Relaxed structures from a DFT study of Ir on Si's site in GeSi3 (P-4m2)

They can include metastable forms and reference structures, such as a clean host or a free molecule. Learned potentials proposed many of the starting structures, and made any amorphous part.

A periodic cell (Ge12IrSi35, charge +1), relaxed in r2SCAN:
48
Lattice="-3.8855 -7.7711 -5.4926 3.8855 -7.7711 5.4926 -7.7711 3.8855 5.4926" pbc="T T T"
Ge -3.877 -7.779 -5.478
Si -5.82 -5.825 -2.719
Ir -1.944 -5.825 -2.679
Si -1.947 -11.667 -1.376
Si -5.839 -7.77 -1.402
Si -1.965 -7.789 -1.416
Si -5.852 -3.873 -1.384
Si -1.967 -3.871 -1.411
Ge -3.894 -11.652 0.011
Ge -3.905 -7.772 0.004
Ge -0.02 -7.772 -0.009
Ge -7.809 -3.881 0.017
Ge -3.905 -3.892 0.007
Ge -0.016 -3.896 -0.017
Si -3.892 -9.72 1.416
Si -0.016 -9.716 1.42
Si -7.78 -5.832 1.394
Si -3.896 -5.832 1.406
Si -0.025 -5.833 1.41
Si -3.91 -1.941 1.412
Si -0.03 -1.945 1.402
Si 0.063 -13.596 1.466
Si -7.842 -1.934 1.451
Si -9.728 -5.846 2.711
Si -5.842 -5.824 2.744
Si 1.928 -5.827 2.739
Si -5.84 -9.714 2.755
Si -1.955 -9.706 2.765
Si -1.961 -5.825 2.76
Si -5.858 -1.948 2.776
Si -1.961 -1.942 2.756
Si -5.842 -11.658 4.09
Si -5.837 -7.767 4.083
Si -1.955 -7.769 4.105
Si 1.935 -7.755 4.125
Si -5.839 -3.897 4.098
Si -1.95 -3.885 4.096
Si -5.838 0.007 4.091
Ge -7.756 -7.755 5.505
Ge -3.914 -7.764 5.505
Ge -0.012 -7.774 5.509
Ge -3.893 -3.884 5.498
Ge -3.897 -0.007 5.493
Si -3.88 -5.825 6.896
Si 0.008 -5.826 6.898
Si -3.894 -1.946 6.899
Si -5.828 -5.808 8.219
Si -1.937 -5.83 8.243

A periodic cell (Ge12IrSi35, charge +1), relaxed in HSE06:
48
Lattice="-3.8855 -7.7711 -5.4926 3.8855 -7.7711 5.4926 -7.7711 3.8855 5.4926" pbc="T T T"
Si -5.809 -5.815 -2.735
Ir -1.938 -5.811 -2.699
Si -1.938 -11.659 -1.394
Si -5.83 -7.761 -1.418
Si -1.953 -7.782 -1.433
Si -5.842 -3.859 -1.402
Si -1.954 -3.857 -1.421
Ge -3.884 -11.643 -0.011
Ge -3.894 -7.754 -0.013
Ge -7.799 -3.877 -0.003
Ge -3.899 -3.879 -0.009
Si 0.071 -13.582 1.44
Si -3.882 -9.709 1.391
Si -0.004 -9.701 1.398
Si -7.768 -5.824 1.38
Si -3.883 -5.817 1.393
Si -0.012 -5.824 1.393
Si -7.835 -1.925 1.424
Si -3.901 -1.923 1.39
Si -0.019 -1.934 1.385
Si -5.83 -9.701 2.729
Si -1.945 -9.697 2.74
Si -9.717 -5.838 2.695
Si -5.831 -5.813 2.728
Si -1.947 -5.815 2.744
Si -1.952 -1.931 2.736
Si -5.849 -1.935 2.753
Si -5.83 -11.644 4.067
Si -5.824 -7.758 4.065
Si -1.945 -7.763 4.084
Si 1.943 -7.745 4.107
Si -5.825 -3.881 4.078
Si -1.939 -3.872 4.075
Si -5.822 0.016 4.074
Ge -7.75 -11.654 5.487
Ge -0.005 -7.756 5.488
Ge -7.745 -7.74 5.481
Ge -3.901 -7.747 5.485
Ge -7.775 -3.873 5.463
Ge -3.88 -3.873 5.476
Ge -7.769 -0.002 5.461
Ge -3.884 0.006 5.476
Si -3.871 -5.811 6.88
Si 0.02 -5.813 6.881
Si -3.885 -1.936 6.877
Si -5.818 -5.799 8.204
Si -1.926 -5.821 8.225
Si -5.83 -1.933 8.212

A periodic cell (Ge12IrSi35, charge -1), relaxed in HSE06:
48
Lattice="-3.8855 -7.7711 -5.4926 3.8855 -7.7711 5.4926 -7.7711 3.8855 5.4926" pbc="T T T"
Ge -3.903 -7.733 -5.448
Si -6.011 -5.825 -2.728
Si -1.925 -7.601 -1.542
Si -1.957 -4.071 -1.54
Si -1.938 -11.633 -1.401
Si -5.828 -7.771 -1.408
Si -5.854 -3.875 -1.396
Ge -0.041 -7.76 -0.053
Ge -3.838 -7.749 -0.055
Ge -3.847 -3.901 -0.057
Ge -0.051 -3.901 -0.063
Ge -0.023 -11.689 0.046
Ge -7.757 -7.771 0.02
Ge -7.757 -3.833 0.073
Si -3.896 -9.692 1.383
Si -0.032 -9.71 1.375
Si -7.731 -5.823 1.412
Si -3.89 -5.826 1.382
Si -0.002 -5.828 1.379
Si -3.773 -1.957 1.367
Si 0.046 -1.948 1.36
Si -0.162 -13.598 1.562
Si -7.621 -1.942 1.59
Ir -9.724 -1.946 2.5
Si 1.898 -9.765 2.737
Si -1.96 -9.706 2.743
Si -9.686 -5.78 2.722
Si -1.943 -5.826 2.735
Si 1.929 -5.827 2.744
Si -1.872 -1.941 2.73
Si -5.819 -9.708 2.774
Si -5.802 -5.839 2.783
Si -5.637 -1.947 2.763
Si -5.827 -11.635 4.149
Si -5.827 -7.784 4.149
Si -1.958 -7.767 4.091
Si 1.943 -7.788 4.093
Si -5.808 -3.884 4.106
Si -1.944 -3.883 4.081
Si -5.816 -0.009 4.107
Ge -0.006 -7.77 5.491
Ge -3.876 -3.895 5.52
Ge -0.009 -3.877 5.492
Ge -3.869 -7.817 5.563
Si -3.921 -5.841 6.915
Si -0.122 -5.824 6.891
Si -3.881 -1.943 6.915
Si -2.009 -5.816 8.289

A periodic cell (Ge12IrSi35, charge -3), relaxed in HSE06:
48
Lattice="-3.8855 -7.7711 -5.4926 3.8855 -7.7711 5.4926 -7.7711 3.8855 5.4926" pbc="T T T"
Si -5.852 -5.856 -2.826
Si -1.977 -11.579 -1.46
Si -5.799 -3.933 -1.452
Si -5.809 -7.748 -1.406
Si -1.903 -7.512 -1.42
Si -1.98 -4.148 -1.383
Ge -0.069 -11.69 -0.028
Ge -3.835 -7.767 -0.005
Ge -0.031 -7.791 0.024
Ge -7.72 -3.859 -0.036
Ge -3.878 -3.845 0.021
Ge -0.067 -3.833 0.019
Si -0.016 -13.603 1.397
Si -0.006 -9.765 1.38
Si -3.914 -9.717 1.409
Si -7.774 -5.799 1.387
Si -3.909 -5.814 1.396
Si 0.016 -5.81 1.381
Si -7.788 -1.983 1.443
Si -3.868 -1.906 1.44
Si 0.039 -1.883 1.4
Ir -9.745 -1.93 2.6
Si -1.946 -9.732 2.735
Si -1.937 -5.81 2.722
Si -5.819 -1.919 2.723
Si -1.909 -1.917 2.744
Si 1.894 -9.88 2.776
Si -5.85 -9.728 2.763
Si -5.838 -5.827 2.764
Si 1.92 -5.824 2.755
Si -9.697 -5.674 2.768
Si 1.936 -7.846 4.038
Si -5.837 -11.676 4.107
Si -5.85 -7.777 4.111
Si -1.949 -7.761 4.057
Si -5.86 -3.862 4.087
Si -1.957 -3.875 4.081
Si -5.884 -0.001 4.102
Ge -3.869 -7.83 5.489
Ge -0.002 -7.773 5.477
Ge 3.844 -7.743 5.463
Ge -3.915 -3.907 5.5
Ge -0.016 -3.882 5.49
Ge -3.9 0.017 5.479
Si -3.953 -5.877 6.889
Si -0.066 -5.835 6.894
Si -3.904 -1.941 6.888
Si -2.01 -5.835 8.235

A periodic cell (Ge12IrSi35, charge -2, net moment 1 μB), relaxed in HSE06:
48
Lattice="-3.8855 -7.7711 -5.4926 3.8855 -7.7711 5.4926 -7.7711 3.8855 5.4926" pbc="T T T"
Si -5.953 -5.834 -2.776
Si -1.931 -7.554 -1.48
Si -1.966 -4.122 -1.491
Si -1.966 -11.604 -1.44
Si -5.827 -7.757 -1.409
Si -5.84 -3.902 -1.418
Ge -0.035 -15.504 0.013
Ge -0.057 -11.686 0.001
Ge -7.776 -7.762 0.005
Ge -3.847 -7.769 -0.028
Ge -0.046 -7.778 -0.019
Ge -3.859 -3.889 -0.032
Ge -0.061 -3.874 -0.038
Ge -7.75 -3.839 0.029
Si -3.909 -9.708 1.401
Si -0.023 -9.737 1.374
Si -7.762 -5.81 1.403
Si -3.908 -5.827 1.387
Si 0.002 -5.82 1.371
Si -3.814 -1.945 1.391
Si 0.033 -1.921 1.369
Si -0.117 -13.585 1.476
Si -7.691 -1.939 1.513
Ir -9.741 -1.954 2.524
Si -1.954 -9.72 2.739
Si -1.944 -5.816 2.719
Si 1.915 -5.825 2.747
Si -9.707 -5.727 2.741
Si -5.718 -1.934 2.739
Si -1.893 -1.93 2.736
Si 1.892 -9.823 2.753
Si -5.84 -9.718 2.769
Si -5.827 -5.836 2.773
Si -5.839 -11.652 4.131
Si -5.842 -7.782 4.132
Si -1.955 -7.759 4.063
Si 1.937 -7.816 4.068
Si -5.841 -3.874 4.094
Si -1.958 -3.881 4.078
Si -5.847 -0.002 4.096
Ge -3.865 -7.815 5.517
Ge -0.011 -7.776 5.48
Ge -3.903 -3.895 5.508
Ge -0.019 -3.878 5.487
Si -3.943 -5.854 6.896
Si -0.106 -5.83 6.885
Si -3.899 -1.939 6.903
Si -2.017 -5.821 8.258

A periodic cell (Ge12IrSi35, charge -1, net moment 2 μB), relaxed in HSE06:
48
Lattice="-3.8855 -7.7711 -5.4926 3.8855 -7.7711 5.4926 -7.7711 3.8855 5.4926" pbc="T T T"
Si -5.831 -5.83 -2.765
Si -1.95 -11.62 -1.417
Si -5.82 -7.757 -1.402
Si -1.931 -7.647 -1.39
Si -1.953 -4.022 -1.398
Si -5.82 -3.893 -1.409
Ge -0.003 -15.535 0
Ge -3.886 -11.653 0.002
Ge -0.015 -11.656 -0.012
Ge -7.775 -7.761 -0.002
Ge -3.873 -7.767 0.009
Ge -0.005 -7.776 0.013
Ge -7.76 -3.876 -0.006
Ge -3.879 -3.885 0.011
Ge -0.014 -3.878 -0.001
Si 0.016 -13.585 1.422
Si -3.894 -9.717 1.407
Si 0.003 -9.733 1.398
Si -7.771 -5.815 1.398
Si -3.891 -5.826 1.412
Si 0.011 -5.824 1.403
Si -7.787 -1.943 1.423
Si -3.874 -1.936 1.412
Si 0.007 -1.924 1.398
Si -1.94 -9.72 2.743
Si -9.712 -5.751 2.745
Si -1.935 -5.819 2.746
Ir -9.716 -1.949 2.69
Si -5.822 -1.936 2.736
Si 1.937 -9.798 2.751
Si -5.835 -9.719 2.752
Si -5.832 -5.824 2.757
Si 1.94 -5.827 2.753
Si -1.93 -1.93 2.752
Si -5.831 -11.662 4.096
Si -5.833 -7.773 4.093
Si -1.938 -7.77 4.077
Si 1.947 -7.806 4.088
Si -5.837 -3.875 4.09
Si -1.945 -3.88 4.092
Si -5.839 -0.001 4.088
Ge -3.876 -7.784 5.485
Ge 0.002 -7.775 5.493
Ge -3.896 -3.891 5.499
Si -3.897 -5.847 6.889
Si -0.012 -5.831 6.891
Si -3.89 -1.941 6.89
Si -1.954 -5.831 8.237

A periodic cell (Ge12IrSi35, net moment 1 μB), relaxed in DD-RSH-CAM:
48
Lattice="-3.8855 -7.7711 -5.4926 3.8855 -7.7711 5.4926 -7.7711 3.8855 5.4926" pbc="T T T"
Ge -3.881 -7.75 -5.463
Si -5.904 -5.814 -2.726
Si -1.942 -7.685 -1.474
Si -1.963 -3.963 -1.463
Si -1.941 -11.641 -1.391
Si -5.834 -7.763 -1.412
Si -5.85 -3.863 -1.395
Ge 0.002 -11.653 0.027
Ge -3.893 -11.643 0.005
Ge -7.767 -7.77 0.011
Ge -3.874 -7.747 -0.026
Ge -7.78 -3.861 0.04
Ge -3.881 -3.891 -0.018
Si -3.892 -9.696 1.396
Si -0.022 -9.7 1.399
Si -7.752 -5.826 1.409
Si -3.887 -5.822 1.405
Si -0.006 -5.825 1.403
Si -3.839 -1.939 1.392
Si 0.009 -1.942 1.385
Si -0.043 -13.586 1.511
Si -7.723 -1.936 1.501
Si -1.957 -9.699 2.748
Si 1.922 -9.727 2.733
Si -9.705 -5.802 2.717
Si 1.936 -5.821 2.746
Ir -9.711 -1.931 2.669
Si -1.916 -1.934 2.743
Si -5.826 -9.702 2.757
Si -5.819 -5.826 2.764
Si -1.945 -5.821 2.751
Si -5.749 -1.94 2.759
Si -5.83 -11.637 4.109
Si -5.826 -7.77 4.11
Si -1.952 -7.765 4.093
Si 1.94 -7.768 4.109
Si -5.814 -3.88 4.093
Si -1.943 -3.877 4.081
Si -5.82 0.004 4.09
Ge -3.887 -7.777 5.531
Ge -0.009 -7.761 5.502
Ge -7.789 -3.868 5.46
Ge -3.879 -3.883 5.507
Ge -7.792 -0.011 5.454
Si -3.897 -5.823 6.912
Si -0.048 -5.815 6.901
Si -3.886 -1.939 6.909
Si -1.967 -5.816 8.265

A periodic cell (Ge12IrSi35, charge -1), relaxed in DD-RSH-CAM:
48
Lattice="-3.8855 -7.7711 -5.4926 3.8855 -7.7711 5.4926 -7.7711 3.8855 5.4926" pbc="T T T"
Ge -3.903 -7.728 -5.446
Si -6.012 -5.824 -2.73
Si -1.926 -7.599 -1.551
Si -1.958 -4.073 -1.548
Si -1.936 -11.633 -1.406
Si -5.828 -7.771 -1.416
Si -5.856 -3.875 -1.401
Ge -0.043 -7.76 -0.056
Ge -3.837 -7.748 -0.059
Ge -3.847 -3.902 -0.06
Ge -0.052 -3.901 -0.066
Ge -0.023 -11.695 0.05
Ge -7.757 -7.771 0.02
Ge -7.757 -3.828 0.077
Si -3.896 -9.691 1.386
Si -0.035 -9.71 1.377
Si -7.729 -5.822 1.417
Si -3.891 -5.825 1.387
Si -0.002 -5.828 1.382
Si -3.769 -1.957 1.371
Si 0.049 -1.948 1.361
Si -0.155 -13.599 1.576
Si -7.625 -1.942 1.601
Ir -9.722 -1.946 2.505
Si 1.893 -9.766 2.737
Si -1.961 -9.705 2.742
Si -9.684 -5.78 2.721
Si -1.943 -5.826 2.734
Si 1.928 -5.827 2.744
Si -1.867 -1.941 2.728
Si -5.818 -9.708 2.774
Si -5.802 -5.841 2.785
Si -5.635 -1.947 2.761
Si -5.826 -11.634 4.146
Si -5.826 -7.786 4.147
Si -1.959 -7.767 4.087
Si 1.944 -7.788 4.089
Si -5.807 -3.883 4.1
Si -1.944 -3.883 4.075
Si -5.816 -0.009 4.1
Ge -0.006 -7.769 5.491
Ge -3.876 -3.896 5.52
Ge -0.008 -3.877 5.492
Ge -3.869 -7.82 5.566
Si -3.925 -5.842 6.921
Si -0.127 -5.824 6.897
Si -3.881 -1.943 6.92
Si -2.013 -5.814 8.291

A periodic cell (Ge12IrSi35, charge -3), relaxed in DD-RSH-CAM:
48
Lattice="-3.8855 -7.7711 -5.4926 3.8855 -7.7711 5.4926 -7.7711 3.8855 5.4926" pbc="T T T"
Si -5.849 -5.858 -2.825
Si -1.976 -11.579 -1.465
Si -5.802 -3.932 -1.458
Si -5.809 -7.751 -1.413
Si -1.903 -7.515 -1.425
Si -1.979 -4.147 -1.39
Ge -0.068 -11.696 -0.027
Ge -3.834 -7.766 -0.008
Ge -0.031 -7.791 0.023
Ge -7.721 -3.854 -0.032
Ge -3.879 -3.844 0.017
Ge -0.068 -3.831 0.018
Si -0.01 -13.605 1.408
Si -0.01 -9.767 1.382
Si -3.915 -9.717 1.41
Si -7.772 -5.797 1.392
Si -3.907 -5.812 1.399
Si 0.015 -5.809 1.384
Si -3.869 -1.904 1.444
Si 0.04 -1.88 1.403
Si -7.79 -1.981 1.457
Ir -9.744 -1.933 2.607
Si -1.949 -9.731 2.735
Si -1.937 -5.809 2.723
Si -5.818 -1.918 2.725
Si -1.909 -1.919 2.742
Si 1.89 -9.879 2.776
Si -5.849 -9.728 2.762
Si -5.835 -5.829 2.764
Si 1.92 -5.823 2.754
Si -9.696 -5.675 2.767
Si 1.937 -7.845 4.032
Si -5.836 -11.675 4.101
Si -5.849 -7.777 4.107
Si -1.952 -7.761 4.053
Si -5.86 -3.863 4.082
Si -1.957 -3.875 4.076
Si -5.884 0.001 4.097
Ge -3.87 -7.833 5.493
Ge -0.002 -7.771 5.477
Ge 3.845 -7.74 5.463
Ge -3.915 -3.909 5.5
Ge -0.016 -3.884 5.49
Ge -3.9 0.018 5.478
Si -3.956 -5.878 6.896
Si -0.063 -5.835 6.901
Si -3.904 -1.94 6.891
Si -2.01 -5.834 8.233

A periodic cell (Ge12IrSi35, charge -2, net moment 1 μB), relaxed in DD-RSH-CAM:
48
Lattice="-3.8855 -7.7711 -5.4926 3.8855 -7.7711 5.4926 -7.7711 3.8855 5.4926" pbc="T T T"
Si -5.952 -5.835 -2.777
Si -1.931 -7.554 -1.49
Si -1.966 -4.121 -1.498
Si -1.965 -11.605 -1.445
Si -5.826 -7.758 -1.417
Si -5.842 -3.901 -1.424
Ge -0.034 -15.501 0.014
Ge -0.056 -11.692 0.004
Ge -7.776 -7.761 0.004
Ge -3.845 -7.767 -0.033
Ge -0.048 -7.777 -0.022
Ge -3.859 -3.888 -0.035
Ge -0.062 -3.873 -0.04
Ge -7.75 -3.835 0.032
Si -3.909 -9.707 1.402
Si -0.026 -9.737 1.375
Si -7.759 -5.809 1.407
Si -3.908 -5.826 1.391
Si 0.001 -5.819 1.374
Si -3.812 -1.944 1.395
Si 0.035 -1.92 1.372
Si -0.111 -13.588 1.489
Si -7.694 -1.94 1.526
Ir -9.74 -1.953 2.53
Si -1.956 -9.719 2.738
Si -1.944 -5.816 2.719
Si 1.915 -5.825 2.746
Si -9.705 -5.728 2.74
Si -5.716 -1.933 2.739
Si -1.891 -1.931 2.734
Si 1.887 -9.823 2.752
Si -5.839 -9.718 2.768
Si -5.826 -5.837 2.775
Si -5.838 -11.652 4.127
Si -5.842 -7.784 4.129
Si -1.958 -7.759 4.06
Si 1.937 -7.816 4.063
Si -5.84 -3.874 4.088
Si -1.957 -3.881 4.072
Si -5.847 -0.001 4.091
Ge -3.867 -7.819 5.522
Ge -0.011 -7.775 5.48
Ge -3.902 -3.896 5.508
Ge -0.017 -3.879 5.486
Si -3.947 -5.855 6.903
Si -0.108 -5.83 6.892
Si -3.899 -1.939 6.907
Si -2.02 -5.82 8.258

A periodic cell (Ge12IrSi35, charge -1, net moment 2 μB), relaxed in DD-RSH-CAM:
48
Lattice="-3.8855 -7.7711 -5.4926 3.8855 -7.7711 5.4926 -7.7711 3.8855 5.4926" pbc="T T T"
Si -5.825 -5.835 -2.772
Si -1.953 -11.624 -1.422
Si -5.813 -7.756 -1.406
Si -1.932 -7.657 -1.396
Si -1.951 -4.016 -1.403
Si -5.815 -3.897 -1.416
Ge -3.887 -11.655 0.003
Ge -0.018 -11.662 -0.014
Ge -7.772 -7.76 -0.008
Ge -3.867 -7.776 0.011
Ge -0.012 -7.785 0.014
Ge -7.756 -3.869 -0.008
Ge -3.874 -3.872 0.009
Ge -0.018 -3.862 -0.002
Si 0.03 -13.591 1.43
Si -3.896 -9.725 1.418
Si 0.004 -9.743 1.403
Si -7.77 -5.813 1.397
Si -3.893 -5.822 1.407
Si 0.008 -5.82 1.395
Si -7.8 -1.943 1.437
Si -3.877 -1.928 1.427
Si 0.011 -1.915 1.408
Si -1.938 -9.721 2.745
Si -9.706 -5.758 2.747
Si -1.935 -5.813 2.738
Si 1.935 -5.825 2.745
Ir -9.719 -1.951 2.702
Si -5.829 -1.933 2.743
Si 1.935 -9.794 2.755
Si -5.837 -9.719 2.757
Si -5.832 -5.824 2.755
Si -1.927 -1.931 2.755
Si -5.831 -11.665 4.094
Si -5.831 -7.771 4.093
Si -1.933 -7.764 4.068
Si 1.948 -7.801 4.081
Si -5.842 -3.877 4.09
Si -1.946 -3.88 4.089
Si -5.843 0.005 4.086
Ge -3.869 -7.79 5.484
Ge 0.004 -7.777 5.492
Ge 3.882 -7.764 5.49
Ge -3.897 -3.891 5.498
Si -3.904 -5.849 6.891
Si -0.014 -5.834 6.894
Si -3.891 -1.938 6.893
Si -1.958 -5.83 8.234

A periodic cell (Ge12IrSi35, net moment 1 μB), relaxed in HSE06:
48
Lattice="-3.8855 -7.7711 -5.4926 3.8855 -7.7711 5.4926 -7.7711 3.8855 5.4926" pbc="T T T"
Si -5.905 -5.814 -2.738
Si -1.937 -7.7 -1.479
Si -1.954 -3.959 -1.466
Si -1.945 -11.65 -1.393
Si -5.832 -7.764 -1.421
Si -5.854 -3.867 -1.396
Ge -0.008 -11.653 0.018
Ge -3.895 -11.641 -0.002
Ge -3.875 -7.749 -0.035
Ge -7.789 -3.871 0.032
Ge -3.88 -3.895 -0.027
Ge -0.016 0.004 0.014
Si -3.897 -9.696 1.389
Si -0.025 -9.701 1.385
Si -7.759 -5.839 1.393
Si -3.895 -5.825 1.393
Si -0.009 -5.829 1.393
Si -3.856 -1.947 1.386
Si 0.007 -1.944 1.383
Si -0.056 -13.588 1.478
Si -7.747 -1.949 1.499
Si -1.959 -9.704 2.741
Si 1.916 -9.73 2.724
Si -9.705 -5.817 2.714
Si -1.951 -5.825 2.742
Si 1.932 -5.822 2.732
Ir -9.733 -1.936 2.675
Si -1.925 -1.939 2.735
Si -5.833 -9.709 2.753
Si -5.826 -5.84 2.757
Si -5.769 -1.951 2.759
Si -5.842 -11.648 4.107
Si -5.832 -7.78 4.113
Si -1.955 -7.771 4.091
Si 1.924 -7.768 4.102
Si -5.822 -3.896 4.093
Si -1.944 -3.883 4.079
Si -5.822 -0.004 4.089
Ge -3.891 -7.787 5.527
Ge -0.017 -7.767 5.502
Ge -7.795 -3.87 5.457
Ge -3.885 -3.894 5.494
Ge -7.79 -0.012 5.455
Ge -3.878 -0.012 5.494
Si -3.903 -5.831 6.899
Si -0.053 -5.816 6.889
Si -3.888 -1.952 6.895
Si -1.974 -5.827 8.255

A periodic cell (Ge12IrSi35, charge +1), relaxed in DD-RSH-CAM:
48
Lattice="-3.8855 -7.7711 -5.4926 3.8855 -7.7711 5.4926 -7.7711 3.8855 5.4926" pbc="T T T"
Ge -3.874 -7.778 -5.475
Si -5.818 -5.824 -2.716
Ir -1.943 -5.824 -2.675
Si -1.946 -11.667 -1.376
Si -5.839 -7.772 -1.406
Si -1.964 -7.785 -1.423
Si -5.852 -3.87 -1.385
Si -1.965 -3.875 -1.417
Ge -3.893 -11.652 0.013
Ge -3.905 -7.768 0.003
Ge -0.019 -7.768 -0.009
Ge -7.811 -3.88 0.02
Ge -3.904 -3.895 0.006
Ge -0.015 -3.899 -0.017
Si -3.893 -9.718 1.414
Si -0.02 -9.715 1.42
Si -7.778 -5.833 1.395
Si -3.896 -5.831 1.411
Si -0.024 -5.833 1.416
Si -3.914 -1.942 1.411
Si -0.034 -1.945 1.403
Si 0.07 -13.596 1.476
Si -7.849 -1.933 1.456
Si -9.729 -5.846 2.706
Si -5.843 -5.824 2.747
Si 1.931 -5.827 2.739
Si -5.839 -9.713 2.754
Si -1.958 -9.706 2.765
Si -1.962 -5.824 2.763
Si -5.863 -1.95 2.776
Si -1.966 -1.943 2.755
Si -5.842 -11.658 4.086
Si -5.838 -7.768 4.081
Si -1.955 -7.77 4.104
Si 1.937 -7.756 4.122
Si -5.838 -3.896 4.097
Si -1.949 -3.884 4.094
Si -5.838 0.006 4.087
Ge -7.755 -7.757 5.509
Ge -3.915 -7.765 5.506
Ge -0.011 -7.775 5.509
Ge -3.891 -3.883 5.5
Ge -3.897 -0.007 5.491
Si -3.876 -5.825 6.897
Si 0.013 -5.828 6.9
Si -3.893 -1.944 6.901
Si -5.827 -5.809 8.213
Si -1.933 -5.83 8.243

A periodic cell (Ge12IrSi35, atomic moments summing to 0.5 μB), relaxed in r2SCAN:
48
Lattice="-3.8855 -7.7711 -5.4926 3.8855 -7.7711 5.4926 -7.7711 3.8855 5.4926" pbc="T T T"
Ge -3.877 -7.763 -5.473
Si -5.887 -5.825 -2.742
Si -1.932 -7.707 -1.472
Si -1.946 -3.952 -1.464
Si -1.934 -11.655 -1.398
Si -5.821 -7.768 -1.416
Si -5.838 -3.876 -1.404
Ge 0.007 -11.656 0.013
Ge -3.884 -11.646 -0.005
Ge -7.755 -7.781 0.002
Ge -3.864 -7.763 -0.026
Ge -7.768 -3.871 0.03
Ge -3.87 -3.887 -0.026
Si -3.882 -9.709 1.398
Si -0.006 -9.711 1.393
Si -7.745 -5.837 1.397
Si -3.878 -5.825 1.386
Si 0 -5.827 1.382
Si -3.834 -1.942 1.391
Si 0.021 -1.945 1.383
Si -0.032 -13.59 1.485
Si -7.725 -1.945 1.488
Si -1.941 -9.705 2.746
Si -9.693 -5.818 2.716
Si -1.937 -5.826 2.736
Ir -9.707 -1.937 2.678
Si -1.906 -1.942 2.739
Si -5.821 -9.712 2.754
Si -5.808 -5.833 2.751
Si -5.752 -1.952 2.752
Si -5.823 -11.648 4.108
Si -5.818 -7.776 4.105
Si -1.94 -7.766 4.087
Si 1.946 -7.766 4.107
Si -5.808 -3.892 4.092
Si -1.936 -3.888 4.078
Si -5.808 -0.005 4.084
Ge -7.777 -0.006 5.449
Ge -3.877 -7.783 5.52
Ge -0.001 -7.766 5.499
Ge -7.781 -3.882 5.459
Ge -3.872 -3.89 5.5
Si -3.887 -5.831 6.901
Si -0.037 -5.818 6.89
Si -3.88 -1.948 6.902
Si -5.835 -5.836 8.223
Si -5.835 -1.943 8.224
Si -1.957 -5.825 8.255
